Relaxed structures: Pnnm RuP2(010) on I-42d CuInS2(103)

4 cells of RuP2(010) on 1 of CuInS2(103), with [001] along [010]; the film is strained by −2.6% and −4.9% in the plane and +1.1% along its normal. The learned potential PET-MAD placed the film on the substrate, for up to three pairs of terminations. DFT then relaxed up to 6 Å on each side of the interface, with the rest of the substrate held and the rest of the film rigid, and the same atoms of each slab alone.

The interface (16 Cu, 16 In, 64 P, 32 Ru and 32 S atoms), relaxed in r2SCAN+rVV10:
160
Lattice="5.4971 0 0 -2.7485 9.9401 0 0 0 61.44" pbc="T T F"
S 1.48 9.697 6.854
Cu 2.813 1.105 7.639
S 1.555 6.146 7.628
Cu 0.409 8.055 7.975
In 0.388 4.387 8.656
S 1.416 2.138 8.856
In 5.398 0.118 8.952
S -1.375 8.059 9.357
Cu 2.554 6.288 9.664
S 3.955 4.421 10.196
Cu 2.846 2.458 10.66
S 4.157 0.634 11.08
In -0.02 8.569 11.363
S 1.538 6.65 11.73
In 0 4.74 12.146
S 1.374 2.693 12.441
Cu 0 0.91 12.913
S -1.534 8.935 13.297
Cu 2.748 7.02 13.681
S -1.374 5.238 14.154
In 2.748 3.19 14.448
S 4.282 1.275 14.832
In 0 9.3 15.216
S 1.374 7.253 15.51
Cu 0 5.47 15.983
S 1.215 3.555 16.367
Cu 0 1.64 16.751
S -1.374 9.798 17.224
In 2.748 7.75 17.518
S -1.215 5.835 17.902
In 2.748 3.92 18.286
S 4.123 1.873 18.58
Cu 2.748 0.09 19.053
S 1.215 8.115 19.437
Cu 0 6.2 19.821
S 1.374 4.418 20.294
In 0 2.37 20.588
S 1.534 0.455 20.972
In 2.749 8.48 21.356
S -1.374 6.433 21.65
Cu 2.748 4.65 22.123
S 3.963 2.735 22.507
Cu 2.748 0.82 22.891
S 1.374 8.978 23.363
In 0 6.93 23.658
S 1.534 5.015 24.042
In 0 3.1 24.425
S 1.374 1.053 24.72
Cu 2.748 9.21 25.193
S -1.587 7.239 25.516
Cu 2.684 5.352 26.05
S 4.119 3.593 26.475
In 2.778 1.516 26.724
S 1.445 9.454 26.997
In -0.011 7.457 27.405
S 1.467 5.588 28.006
Cu -0.003 3.885 28.333
S 1.047 1.844 28.473
Cu -2.578 9.647 28.704
S -1.252 7.989 29.387
S 4.056 4.36 30.174
In 2.424 6.409 30.308
S 4.231 0.123 30.47
In 2.012 1.362 30.665
P 1.176 4.102 32.145
P 3.975 3.953 32.191
P -1.533 9.101 32.208
P 1.235 9.068 32.276
Ru 2.551 7.352 32.938
Ru -0.193 7.375 33.03
Ru -0.17 2.346 33.092
Ru 2.513 2.405 33.056
P 1.186 5.626 33.733
P 3.934 5.633 33.661
P 1.203 0.64 33.821
P 3.905 0.698 33.783
P -0.171 3.134 35.174
P 2.555 3.137 35.206
P -0.194 8.095 35.153
P 2.581 8.096 35.156
Ru 3.939 4.823 35.926
Ru 1.186 9.785 35.943
Ru 1.196 4.847 35.959
Ru -1.562 9.801 35.984
P -0.185 1.555 36.718
P 2.565 1.554 36.736
P -0.188 6.53 36.701
P 2.574 6.538 36.711
P 1.193 4.05 38.163
P 3.942 4.05 38.163
P -1.556 9.02 38.163
P 1.193 9.02 38.163
Ru -0.182 2.346 38.932
Ru 2.567 2.346 38.932
Ru -0.182 7.316 38.932
Ru 2.567 7.316 38.932
P 1.194 0.642 39.701
P 3.943 0.642 39.701
P 1.194 5.612 39.701
P 3.943 5.612 39.701
P -0.177 3.126 41.141
P 2.571 3.126 41.141
P -0.178 8.096 41.141
P 2.571 8.096 41.141
Ru 1.196 4.828 41.909
Ru 3.945 4.828 41.909
Ru -1.552 9.798 41.909
Ru 1.196 9.798 41.909
P -0.18 1.564 42.68
P 2.569 1.564 42.68
P -0.18 6.534 42.68
P 2.569 6.534 42.68
P 1.193 4.05 44.12
P 3.942 4.05 44.12
P -1.556 9.02 44.12
P 1.193 9.02 44.12
Ru -0.182 2.346 44.889
Ru 2.567 2.346 44.889
Ru -0.182 7.316 44.889
Ru 2.567 7.316 44.889
P 1.194 0.642 45.658
P 3.943 0.642 45.658
P 1.194 5.612 45.658
P 3.943 5.612 45.658
P -0.177 3.126 47.098
P 2.571 3.126 47.098
P -0.178 8.096 47.098
P 2.571 8.096 47.098
Ru 1.196 4.828 47.866
Ru 3.945 4.828 47.866
Ru -1.552 9.798 47.866
Ru 1.196 9.798 47.866
P -0.18 1.564 48.636
P 2.569 1.564 48.636
P -0.18 6.534 48.636
P 2.569 6.534 48.636
P 1.197 4.047 50.085
P 3.946 4.047 50.085
P -1.552 9.017 50.085
P 1.197 9.017 50.085
Ru -0.179 2.351 50.83
Ru 2.57 2.351 50.83
Ru -0.179 7.321 50.83
Ru 2.57 7.321 50.83
P 1.197 0.656 51.625
P 3.945 0.656 51.625
P -1.552 5.626 51.625
P 1.197 5.626 51.625
P -0.178 3.147 53.043
P 2.571 3.147 53.043
P -0.178 8.117 53.043
P 2.571 8.117 53.043
Ru 1.195 4.87 53.722
Ru 3.944 4.87 53.722
Ru -1.553 9.841 53.722
Ru 1.195 9.841 53.722
P -0.184 1.639 54.635
P 2.564 1.639 54.635
P -0.184 6.609 54.635
P 2.564 6.609 54.635

The strained slab of Pnnm RuP2(010) alone (64 P and 32 Ru atoms), relaxed in r2SCAN+rVV10:
96
Lattice="5.4971 0 0 -2.7485 9.9401 0 0 0 35.84" pbc="T T F"
P 1.232 4.067 6.65
P 3.98 4.067 6.65
P -1.517 9.037 6.65
P 1.232 9.037 6.65
Ru -0.143 2.364 7.609
Ru 2.606 2.364 7.609
Ru -0.143 7.334 7.609
Ru 2.606 7.334 7.609
P 1.231 0.605 8.248
P 3.98 0.605 8.248
P -1.517 5.575 8.248
P 1.231 5.575 8.248
P -0.143 3.089 9.691
P 2.606 3.089 9.691
P -0.143 8.059 9.691
P 2.606 8.059 9.691
Ru 1.232 4.782 10.474
Ru 3.98 4.782 10.474
Ru -1.517 9.752 10.474
Ru 1.232 9.752 10.474
P -0.143 1.51 11.234
P 2.606 1.51 11.234
P -0.143 6.48 11.234
P 2.606 6.48 11.234
P 1.232 4.006 12.683
P 3.98 4.006 12.683
P -1.517 8.976 12.683
P 1.232 8.976 12.683
Ru -0.143 2.302 13.452
Ru 2.605 2.302 13.452
Ru -0.143 7.272 13.452
Ru 2.605 7.272 13.452
P 1.233 0.598 14.221
P 3.982 0.598 14.221
P -1.515 5.568 14.221
P 1.233 5.568 14.221
P -0.139 3.082 15.661
P 2.61 3.082 15.661
P -0.139 8.052 15.661
P 2.61 8.052 15.661
Ru 1.235 4.785 16.428
Ru 3.984 4.785 16.428
Ru -1.513 9.755 16.428
Ru 1.235 9.755 16.428
P -0.141 1.52 17.199
P 2.608 1.52 17.199
P -0.141 6.49 17.199
P 2.608 6.49 17.199
P 1.232 4.006 18.64
P 3.98 4.006 18.64
P -1.517 8.976 18.64
P 1.232 8.976 18.64
Ru -0.143 2.302 19.409
Ru 2.605 2.302 19.409
Ru -0.143 7.272 19.409
Ru 2.605 7.272 19.409
P 1.233 0.598 20.178
P 3.982 0.598 20.178
P -1.515 5.568 20.178
P 1.233 5.568 20.178
P -0.139 3.082 21.618
P 2.61 3.082 21.618
P -0.139 8.052 21.618
P 2.61 8.052 21.618
Ru 1.235 4.785 22.386
Ru 3.984 4.785 22.386
Ru -1.513 9.755 22.386
Ru 1.235 9.755 22.386
P -0.141 1.52 23.156
P 2.608 1.52 23.156
P -0.141 6.49 23.156
P 2.608 6.49 23.156
P 1.236 4.004 24.605
P 3.984 4.004 24.605
P -1.513 8.974 24.605
P 1.236 8.974 24.605
Ru -0.14 2.307 25.35
Ru 2.608 2.307 25.35
Ru -0.14 7.277 25.35
Ru 2.608 7.277 25.35
P 1.236 0.613 26.145
P 3.984 0.613 26.145
P -1.513 5.583 26.145
P 1.236 5.583 26.145
P -0.139 3.103 27.563
P 2.61 3.103 27.563
P -0.139 8.073 27.563
P 2.61 8.073 27.563
Ru 1.234 4.827 28.241
Ru 3.983 4.827 28.241
Ru -1.514 9.797 28.241
Ru 1.234 9.797 28.241
P -0.146 1.595 29.154
P 2.603 1.595 29.154
P -0.146 6.565 29.154
P 2.603 6.565 29.154

The interface (16 Cu, 16 In, 64 P, 32 Ru and 32 S atoms), relaxed in r2SCAN+rVV10:
160
Lattice="5.4971 0 0 -2.7485 9.9401 0 0 0 61.44" pbc="T T F"
S 1.615 1.602 6.794
S -1.238 7.577 7.608
In -2.329 9.812 7.744
S 4.051 3.594 8.496
In 3.095 5.795 8.724
Cu 2.523 1.773 8.82
S 1.226 9.82 9.298
Cu -0.121 7.92 9.59
S 1.232 6.123 10.25
In -0.005 3.933 10.45
S 1.545 2.067 10.887
In -0.043 0.182 11.26
S -1.378 8.098 11.537
Cu 2.752 6.288 11.987
S 3.963 4.375 12.408
Cu 2.748 2.46 12.791
S 4.123 0.678 13.264
In 0 8.57 13.559
S 1.534 6.655 13.943
In 0 4.74 14.326
S 1.374 2.693 14.621
Cu 0 0.91 15.094
S -1.534 8.935 15.477
Cu 2.748 7.02 15.861
S -1.374 5.238 16.334
In 2.748 3.19 16.629
S 4.282 1.275 17.012
In 0 9.3 17.396
S 1.374 7.253 17.691
Cu 0 5.47 18.164
S 1.215 3.555 18.547
Cu 0 1.64 18.931
S -1.374 9.798 19.404
In 2.748 7.75 19.699
S -1.215 5.835 20.082
In 2.748 3.92 20.466
S 4.123 1.873 20.761
Cu 2.748 0.09 21.234
S 1.215 8.115 21.617
Cu 0 6.2 22.001
S 1.374 4.418 22.474
In 0 2.37 22.768
S 1.534 0.455 23.152
In 2.749 8.48 23.536
S -1.374 6.433 23.831
Cu 2.748 4.65 24.303
S 3.963 2.735 24.687
Cu 2.748 0.82 25.071
S 1.374 8.978 25.544
In -0.021 6.937 25.883
S 1.553 5.05 26.304
In -0.005 3.134 26.593
S 1.414 1.135 26.879
Cu -2.498 9.158 27.17
S -1.525 7.232 27.865
Cu 2.603 5.42 28.378
S 4.096 3.651 28.606
S 1.43 9.565 28.754
In 2.702 1.65 28.978
In 0.109 7.714 29.724
Cu -0.031 3.929 30.32
S 1.401 5.613 30.338
Cu 2.609 9.103 30.523
S 1.559 0.512 30.775
P 2.843 2.914 32.205
P -0.016 2.897 32.258
P 0.016 7.807 32.319
P 2.747 7.862 32.306
Ru 1.427 1.243 33.09
Ru 1.409 6.132 33.082
Ru 4.163 1.157 33.166
Ru -1.352 6.138 33.152
P 0.028 4.412 33.829
P 2.779 4.387 33.809
P 0.01 9.416 33.809
P 2.813 9.412 33.837
P 1.412 1.935 35.242
P 4.161 1.922 35.248
P -1.343 6.885 35.243
P 1.416 6.886 35.222
Ru 0.037 3.624 36.033
Ru 2.783 3.619 36.033
Ru 0.036 8.58 36.012
Ru 2.789 8.591 36.023
P 4.158 0.342 36.788
P 1.415 0.354 36.784
P -1.34 5.316 36.788
P 1.415 5.326 36.784
P 0.039 2.84 38.233
P 2.788 2.84 38.233
P 0.039 7.811 38.233
P 2.788 7.811 38.233
Ru 1.413 1.137 39.002
Ru 4.161 1.137 39.002
Ru -1.336 6.107 39.002
Ru 1.413 6.107 39.002
P 0.041 4.403 39.771
P 2.789 4.403 39.771
P 0.041 9.373 39.771
P 2.789 9.373 39.771
P 1.418 1.916 41.212
P 4.166 1.916 41.212
P -1.331 6.887 41.212
P 1.417 6.887 41.212
Ru 0.043 3.619 41.979
Ru 2.791 3.619 41.979
Ru 0.043 8.589 41.979
Ru 2.791 8.589 41.979
P 1.415 0.355 42.75
P 4.164 0.355 42.75
P -1.333 5.325 42.75
P 1.415 5.325 42.75
P 0.039 2.84 44.19
P 2.788 2.84 44.19
P 0.039 7.811 44.19
P 2.788 7.811 44.19
Ru 1.413 1.137 44.959
Ru 4.161 1.137 44.959
Ru -1.336 6.107 44.959
Ru 1.413 6.107 44.959
P 0.041 4.403 45.728
P 2.789 4.403 45.728
P 0.041 9.373 45.728
P 2.789 9.373 45.728
P 1.418 1.916 47.169
P 4.166 1.916 47.169
P -1.331 6.887 47.169
P 1.417 6.887 47.169
Ru 0.043 3.619 47.936
Ru 2.791 3.619 47.936
Ru 0.043 8.589 47.936
Ru 2.791 8.589 47.936
P 1.415 0.355 48.707
P 4.164 0.355 48.707
P -1.333 5.325 48.707
P 1.415 5.325 48.707
P 0.044 2.838 50.156
P 2.792 2.838 50.156
P 0.044 7.808 50.156
P 2.792 7.808 50.156
Ru 1.416 1.141 50.9
Ru 4.165 1.141 50.9
Ru -1.333 6.111 50.9
Ru 1.416 6.111 50.9
P 0.043 4.417 51.696
P 2.792 4.417 51.696
P 0.043 9.387 51.696
P 2.792 9.387 51.696
P 1.417 1.938 53.113
P 4.166 1.938 53.113
P -1.331 6.908 53.113
P 1.417 6.908 53.113
Ru 0.042 3.661 53.792
Ru 2.79 3.661 53.792
Ru 0.042 8.631 53.792
Ru 2.79 8.631 53.792
P 1.411 0.43 54.705
P 4.159 0.43 54.705
P -1.338 5.4 54.705
P 1.411 5.4 54.705
